Relaxed structures from a DFT study of the (116)[1-10] symmetric tilt grain boundary in C11b MoSi2

They can include metastable forms and reference structures, such as a clean host or a free molecule. Learned potentials proposed many of the starting structures, and made any amorphous part.

One form of the boundary (22 Mo and 44 Si atoms), relaxed in r2SCAN:
66
Lattice="4.528 0 0 0 7.8366 0 0 0 25.1495" pbc="T T T"
Si 3.396 1.635 0.017
Mo 3.396 6.86 0.024
Mo 1.132 0.977 1.117
Si 1.132 3.585 1.15
Si 1.132 6.201 1.124
Si 3.396 0.338 2.248
Mo 3.396 2.959 2.255
Si 3.396 5.543 2.295
Si 1.132 2.288 3.361
Mo 1.132 4.905 3.444
Si 1.132 7.518 3.384
Si 3.396 1.636 4.523
Si 3.396 4.261 4.551
Mo 3.396 6.839 4.579
Mo 1.132 0.996 5.507
Si 1.132 3.493 5.622
Si 1.132 6.291 5.628
Si 3.396 0.356 6.858
Mo 3.396 2.978 6.858
Si 3.396 5.558 6.858
Si 1.132 3.493 8.094
Si 1.132 6.291 8.088
Mo 1.132 0.996 8.208
Mo 3.396 6.839 9.137
Si 3.396 1.636 9.192
Si 3.396 4.261 9.165
Mo 1.132 4.905 10.271
Si 1.132 7.518 10.332
Si 1.132 2.288 10.354
Si 3.396 5.543 11.421
Si 3.396 0.338 11.468
Mo 3.396 2.959 11.461
Mo 1.132 0.977 12.599
Si 1.132 3.585 12.566
Si 1.132 6.201 12.591
Si 3.396 1.635 13.699
Si 3.396 4.252 13.725
Mo 3.396 6.86 13.692
Mo 1.132 4.878 14.829
Si 1.132 7.499 14.822
Si 1.132 2.294 14.87
Si 3.396 5.548 15.936
Si 3.396 0.318 15.959
Mo 3.396 2.931 16.019
Si 1.132 3.576 17.126
Si 1.132 6.201 17.098
Mo 1.132 0.998 17.154
Mo 3.396 6.84 18.082
Si 3.396 1.546 18.202
Si 3.396 4.344 18.197
Si 1.132 2.279 19.433
Mo 1.132 4.858 19.433
Si 1.132 7.48 19.433
Si 3.396 1.546 20.663
Si 3.396 4.344 20.669
Mo 3.396 6.84 20.783
Mo 1.132 0.998 21.712
Si 1.132 3.576 21.74
Si 1.132 6.201 21.767
Mo 3.396 2.931 22.846
Si 3.396 0.318 22.906
Si 3.396 5.548 22.929
Si 1.132 2.294 23.995
Mo 1.132 4.878 24.036
Si 1.132 7.499 24.043
Si 3.396 4.252 25.141

One form of the boundary (22 Mo and 44 Si atoms), relaxed in r2SCAN:
66
Lattice="4.528 0 0 0 7.8366 0 0 0 25.1928" pbc="T T T"
Si 1.45 0.647 0.022
Si 1.45 3.271 -0.001
Mo 1.451 5.877 0.01
Mo 3.715 0.005 1.126
Si 3.713 5.231 1.127
Si 3.711 2.608 1.158
Mo 1.452 1.962 2.307
Si 1.439 4.569 2.281
Si 1.446 7.196 2.258
Si 3.726 1.313 3.396
Mo 3.699 3.922 3.37
Si 3.694 6.541 3.394
Si 1.479 0.577 4.548
Si 1.442 3.334 4.517
Mo 1.452 5.878 4.536
Mo 3.778 0.018 5.622
Si 3.572 2.554 5.649
Si 3.632 5.281 5.622
Si 0.896 1.363 6.995
Mo 0.75 3.936 6.995
Si 0.956 6.472 6.968
Mo 3.076 1.959 8.08
Si 3.049 4.495 8.069
Si 3.086 7.252 8.1
Mo 0.829 0.004 9.247
Si 0.834 2.623 9.223
Si 0.802 5.232 9.221
Si 3.089 0.651 10.335
Mo 3.076 5.88 10.31
Si 3.082 3.277 10.359
Si 0.815 1.313 11.489
Mo 0.813 3.923 11.491
Si 0.817 6.527 11.459
Mo 3.077 1.959 12.607
Si 3.078 4.565 12.595
Si 3.078 7.19 12.618
Si 0.815 2.606 13.724
Mo 0.813 7.831 13.723
Si 0.817 5.228 13.754
Si 3.082 0.641 14.855
Si 3.089 3.268 14.878
Mo 3.076 5.875 14.904
Si 0.834 1.296 15.99
Mo 0.829 3.914 15.967
Si 0.802 6.523 15.992
Mo 3.076 1.959 17.133
Si 3.086 4.503 17.114
Si 3.049 7.26 17.144
Si 0.896 2.556 18.218
Si 0.956 5.283 18.245
Mo 0.75 7.819 18.219
Si 3.572 1.364 19.565
Mo 3.778 3.9 19.591
Si 3.632 6.474 19.592
Si 1.442 0.585 20.696
Si 1.479 3.341 20.665
Mo 1.452 5.877 20.677
Si 3.726 2.605 21.817
Si 3.694 5.214 21.819
Mo 3.699 7.832 21.843
Mo 1.452 1.956 22.906
Si 1.439 7.186 22.932
Si 1.446 4.559 22.955
Si 3.711 1.31 24.056
Mo 3.715 3.913 24.087
Si 3.713 6.524 24.086

The cleaved cell (22 Mo and 44 Si atoms), relaxed in r2SCAN:
66
Lattice="4.528 0 0 0 7.8366 0 0 0 38.1495" pbc="T T F"
Si 1.124 6.455 6.694
Mo 1.124 1.033 6.771
Si 3.388 1.671 7.672
Si 3.388 4.202 7.805
Mo 3.388 6.859 7.785
Si 1.124 2.37 8.815
Mo 1.124 4.92 8.861
Si 1.124 7.577 8.872
Si 3.389 0.354 9.97
Mo 3.389 2.954 10.036
Si 3.389 5.561 9.96
Mo 1.125 0.983 11.144
Si 1.125 3.595 11.104
Si 1.125 6.198 11.121
Si 3.389 1.635 12.243
Mo 3.389 6.878 12.248
Si 3.389 4.262 12.265
Si 1.125 2.312 13.407
Mo 1.125 4.892 13.388
Si 1.125 7.517 13.353
Si 3.39 0.337 14.502
Si 3.39 5.567 14.472
Mo 3.39 2.945 14.578
Si 1.126 6.222 15.641
Mo 1.126 1.014 15.711
Si 1.126 3.594 15.669
Mo 3.39 6.865 16.638
Si 3.39 1.566 16.747
Si 3.39 4.366 16.739
Si 1.127 2.303 17.98
Mo 1.127 4.879 17.982
Si 1.127 7.504 17.978
Si 3.392 1.564 19.21
Si 3.392 4.364 19.213
Mo 3.392 6.863 19.323
Mo 1.129 1.014 20.255
Si 1.128 3.593 20.285
Si 1.129 6.219 20.314
Mo 3.393 2.946 21.39
Si 3.393 0.338 21.455
Si 3.393 5.565 21.479
Si 1.129 2.313 22.548
Mo 1.129 4.892 22.575
Si 1.129 7.518 22.597
Si 3.393 1.645 23.72
Si 3.394 4.263 23.69
Mo 3.394 6.876 23.707
Mo 1.129 0.997 24.82
Si 1.129 6.222 24.819
Si 1.13 3.597 24.853
Si 3.393 0.348 25.956
Mo 3.395 2.953 25.957
Si 3.39 5.551 25.971
Si 1.129 2.298 27.096
Mo 1.133 4.907 27.089
Si 1.131 7.526 27.115
Mo 3.387 6.868 28.177
Si 3.406 1.634 28.26
Si 3.39 4.288 28.254
Si 1.141 3.636 29.301
Mo 1.142 1.019 29.359
Si 1.155 6.313 29.354
Mo 3.388 2.935 30.438
Si 3.446 0.168 30.488
Si 3.766 5.543 30.55
Si 1.131 2.748 31.456

The cleaved cell (22 Mo and 44 Si atoms), relaxed in r2SCAN:
66
Lattice="4.528 0 0 0 7.8366 0 0 0 38.1495" pbc="T T F"
Si 0.836 3.58 7.126
Si 1.109 6.165 7.155
Mo 1.115 0.966 7.254
Si 3.382 1.623 8.185
Si 3.365 4.317 8.295
Mo 3.39 6.89 8.306
Si 1.129 2.306 9.359
Mo 1.131 4.882 9.43
Si 1.126 7.505 9.387
Si 3.394 0.336 10.508
Mo 3.386 2.931 10.529
Si 3.389 5.567 10.488
Si 1.13 3.573 11.648
Mo 1.127 0.98 11.676
Si 1.128 6.195 11.663
Si 3.392 1.629 12.763
Si 3.392 4.254 12.79
Mo 3.393 6.862 12.788
Si 1.129 2.3 13.935
Mo 1.128 4.88 13.921
Si 1.129 7.508 13.885
Si 3.394 0.328 15.032
Si 3.393 5.555 15.005
Mo 3.394 2.935 15.106
Mo 1.131 1.004 16.242
Si 1.131 3.583 16.201
Si 1.131 6.212 16.173
Mo 3.396 6.856 17.171
Si 3.395 1.557 17.278
Si 3.396 4.357 17.272
Si 1.134 2.296 18.51
Mo 1.134 4.871 18.511
Si 1.134 7.497 18.509
Si 3.4 1.558 19.743
Si 3.4 4.358 19.747
Mo 3.401 6.857 19.85
Mo 1.137 1.006 20.781
Si 1.137 3.586 20.819
Si 1.138 6.213 20.847
Mo 3.402 2.938 21.918
Si 3.402 0.331 21.988
Si 3.402 5.558 22.013
Si 1.139 2.305 23.084
Mo 1.139 4.885 23.101
Si 1.14 7.51 23.133
Si 3.404 4.257 24.226
Mo 3.405 6.867 24.234
Si 3.404 1.637 24.254
Mo 1.14 0.986 25.345
Si 1.141 3.588 25.388
Si 1.141 6.211 25.361
Si 3.405 0.332 26.492
Mo 3.406 2.943 26.48
Si 3.403 5.54 26.508
Si 1.139 2.302 27.641
Mo 1.147 4.897 27.626
Si 1.143 7.531 27.659
Mo 3.402 6.85 28.72
Si 3.406 1.635 28.763
Si 3.405 4.269 28.789
Mo 1.142 1.018 29.844
Si 1.167 6.283 29.855
Si 1.151 3.588 29.964
Mo 3.418 2.933 30.898
Si 3.422 0.299 30.995
Si 3.697 5.544 31.024
